Relaxed surfaces of Zr6Ni7Al16 (Fm-3m)

Miller indices refer to the conventional cell with roughly a = 12.1 Å. A slab's termination, or an adsorbate's site, needn't be the most stable one. Unless it was free, the lattice is the bulk crystal's, which may come from another functional.

A (111) slab (32 Al, 14 Ni and 12 Zr atoms), relaxed in RPBE with the first 29 atoms held:
58
Lattice="8.6118 0 0 -4.3059 7.4581 0 0 0 27.7291" pbc="T T F"
Al 2.031 1.172 6.386
Al 6.581 1.172 6.386
Al 4.306 5.113 6.386
Al 0 4.972 6.834
Al 4.306 2.486 6.886
Ni 0 0 7.204
Ni 4.306 0.036 7.161
Ni 2.184 3.711 7.161
Ni 6.428 3.711 7.161
Al 0 2.409 7.82
Al -2.22 6.254 7.82
Al 2.22 6.254 7.82
Zr 2.643 1.526 9.268
Zr 5.969 1.526 9.268
Zr 4.306 4.407 9.268
Al -1.429 4.147 9.424
Al 1.429 4.147 9.424
Al 0 6.622 9.424
Al 0 0 9.603
Ni 0 2.486 10.604
Ni -2.153 6.215 10.604
Ni 2.153 6.215 10.604
Al 0 4.972 11.606
Al 1.44 0.831 11.774
Al 7.172 0.831 11.774
Al 4.306 5.795 11.774
Zr 4.306 0.585 11.948
Zr 2.66 3.436 11.948
Zr 5.952 3.436 11.948
Al 0 2.608 13.29
Al -2.047 6.154 13.29
Al 2.047 6.154 13.29
Al 0 0 14.146
Ni 2.157 1.245 14.128
Ni 6.455 1.245 14.128
Al 4.306 2.486 14.115
Ni 0 4.972 14.124
Ni 4.306 4.967 14.128
Al -2.042 3.793 14.967
Al 2.042 3.793 14.967
Al 0 7.33 14.967
Zr 0 1.912 16.339
Zr -2.65 6.502 16.339
Zr 2.65 6.502 16.339
Al 2.861 1.652 16.479
Al 5.75 1.652 16.479
Al 4.306 4.154 16.479
Al 0 4.972 16.678
Ni -2.11 3.754 17.595
Ni 2.11 3.754 17.595
Ni 0 7.409 17.595
Al 4.306 2.486 18.594
Zr 1.589 0.918 18.901
Zr 7.023 0.918 18.901
Al 0 3.362 18.942
Zr 4.306 5.623 18.901
Al -1.394 5.777 18.942
Al 1.394 5.777 18.942

A (111) slab (32 Al, 14 Ni and 12 Zr atoms), relaxed in RPBE with the first 29 atoms held:
58
Lattice="8.6118 0 0 -4.3059 7.4581 0 0 0 27.7291" pbc="T T F"
Zr 1.589 0.917 6.336
Zr 7.023 0.917 6.336
Al 0 3.362 6.3
Zr 4.306 5.624 6.336
Al -1.394 5.777 6.3
Al 1.394 5.777 6.3
Al 4.306 2.486 6.637
Ni -2.11 3.754 7.643
Ni 2.11 3.754 7.643
Ni 0 7.409 7.643
Al 0 4.972 8.563
Al 2.861 1.652 8.755
Al 5.751 1.652 8.755
Al 4.306 4.155 8.755
Zr 0 1.911 8.903
Zr -2.651 6.503 8.903
Zr 2.651 6.503 8.903
Al -2.052 3.787 10.272
Al 2.052 3.787 10.272
Al 0 7.342 10.272
Al 0 0 11.104
Ni 2.153 1.243 11.11
Ni 6.459 1.243 11.11
Al 4.306 2.486 11.116
Ni 0 4.972 11.11
Ni 4.306 4.972 11.11
Al 0 2.602 11.948
Al -2.052 6.157 11.948
Al 2.052 6.157 11.948
Zr 4.306 0.595 13.318
Zr 2.668 3.432 13.318
Zr 5.944 3.432 13.318
Al 1.441 0.832 13.456
Al 7.171 0.832 13.456
Al 4.306 5.795 13.456
Al 0 4.972 13.616
Ni 0 2.505 14.596
Ni -2.136 6.205 14.596
Ni 2.136 6.205 14.596
Al 0 0 15.623
Al -1.425 4.15 15.816
Al 1.425 4.15 15.816
Al 0 6.617 15.816
Zr 2.64 1.524 15.969
Zr 5.972 1.524 15.969
Zr 4.306 4.409 15.969
Al 0 2.411 17.423
Al -2.218 6.253 17.423
Al 2.218 6.253 17.423
Ni 0 0 18.02
Ni 4.306 0.035 18.077
Ni 2.183 3.712 18.077
Ni 6.429 3.712 18.077
Al 4.306 2.486 18.352
Al 0 4.972 18.408
Al 2.03 1.172 18.85
Al 6.582 1.172 18.85
Al 4.306 5.114 18.85

A (111) slab with H added as an adsorbate (32 Al, 1 H, 14 Ni and 12 Zr atoms), relaxed in RPBE with the first 29 atoms held:
59
Lattice="8.6118 0 0 -4.3059 7.4581 0 0 0 27.7291" pbc="T T F"
Al 2.031 1.172 6.386
Al 6.581 1.172 6.386
Al 4.306 5.113 6.386
Al 0 4.972 6.834
Al 4.306 2.486 6.886
Ni 0 0 7.204
Ni 4.306 0.036 7.161
Ni 2.184 3.711 7.161
Ni 6.428 3.711 7.161
Al 0 2.409 7.82
Al -2.22 6.254 7.82
Al 2.22 6.254 7.82
Zr 2.643 1.526 9.268
Zr 5.969 1.526 9.268
Zr 4.306 4.407 9.268
Al -1.429 4.147 9.424
Al 1.429 4.147 9.424
Al 0 6.622 9.424
Al 0 0 9.603
Ni 0 2.486 10.604
Ni -2.153 6.215 10.604
Ni 2.153 6.215 10.604
Al 0 4.972 11.606
Al 1.44 0.831 11.774
Al 7.172 0.831 11.774
Al 4.306 5.795 11.774
Zr 4.306 0.585 11.948
Zr 2.66 3.436 11.948
Zr 5.952 3.436 11.948
Al 0 2.607 13.292
Al -2.048 6.155 13.292
Al 2.048 6.155 13.292
Ni 2.157 1.245 14.126
Ni 6.455 1.245 14.126
Al 4.306 2.486 14.115
Ni 0 4.972 14.133
Ni 4.306 4.967 14.126
Al 0 0 14.153
Al -2.042 3.793 14.968
Al 2.042 3.793 14.968
Al 0 7.33 14.968
Zr 0 1.914 16.34
Zr -2.648 6.501 16.34
Zr 2.648 6.501 16.34
Al 2.862 1.652 16.468
Al 5.75 1.652 16.468
Al 4.306 4.154 16.468
Al 0 4.972 16.694
Ni -2.122 3.747 17.612
Ni 2.122 3.747 17.612
Ni 0 7.423 17.612
Al 4.306 2.486 18.58
Zr 1.592 0.919 18.887
Zr 7.02 0.919 18.887
Zr 4.306 5.62 18.887
Al 0 3.366 18.953
Al -1.391 5.775 18.953
Al 1.391 5.775 18.953
H 0 0 19.951

A (111) slab with H added as an adsorbate (32 Al, 1 H, 14 Ni and 12 Zr atoms), relaxed in RPBE with the first 29 atoms held:
59
Lattice="8.6118 0 0 -4.3059 7.4581 0 0 0 27.7291" pbc="T T F"
Al 2.031 1.172 6.386
Al 6.581 1.172 6.386
Al 4.306 5.113 6.386
Al 0 4.972 6.834
Al 4.306 2.486 6.886
Ni 0 0 7.204
Ni 4.306 0.036 7.161
Ni 2.184 3.711 7.161
Ni 6.428 3.711 7.161
Al 0 2.409 7.82
Al -2.22 6.254 7.82
Al 2.22 6.254 7.82
Zr 2.643 1.526 9.268
Zr 5.969 1.526 9.268
Zr 4.306 4.407 9.268
Al -1.429 4.147 9.424
Al 1.429 4.147 9.424
Al 0 6.622 9.424
Al 0 0 9.603
Ni 0 2.486 10.604
Ni -2.153 6.215 10.604
Ni 2.153 6.215 10.604
Al 0 4.972 11.606
Al 1.44 0.831 11.774
Al 7.172 0.831 11.774
Al 4.306 5.795 11.774
Zr 4.306 0.585 11.948
Zr 2.66 3.436 11.948
Zr 5.952 3.436 11.948
Al 0 2.613 13.277
Al -2.048 6.16 13.293
Al 2.048 6.16 13.293
Al 0 0.007 14.147
Ni 2.157 1.25 14.125
Ni 6.454 1.25 14.125
Al 4.306 2.487 14.118
Ni 0 4.972 14.115
Ni 4.306 4.971 14.147
Al -2.051 3.805 14.965
Al 2.051 3.805 14.965
Al 0 7.333 14.96
Zr 0 1.974 16.289
Zr -2.685 6.507 16.357
Zr 2.685 6.507 16.357
Al 2.855 1.649 16.475
Al 5.757 1.649 16.475
Al 4.306 4.134 16.496
Al 0 5.021 16.653
Ni -2.106 3.755 17.612
Ni 2.106 3.755 17.612
Ni 0 7.416 17.599
Al 4.306 2.439 18.603
Zr 1.527 0.904 18.871
Zr 7.085 0.904 18.871
Al 0 3.401 18.857
Al -1.394 5.794 18.948
Al 1.394 5.794 18.948
Zr 4.306 5.498 18.972
H 0 1.821 20.038
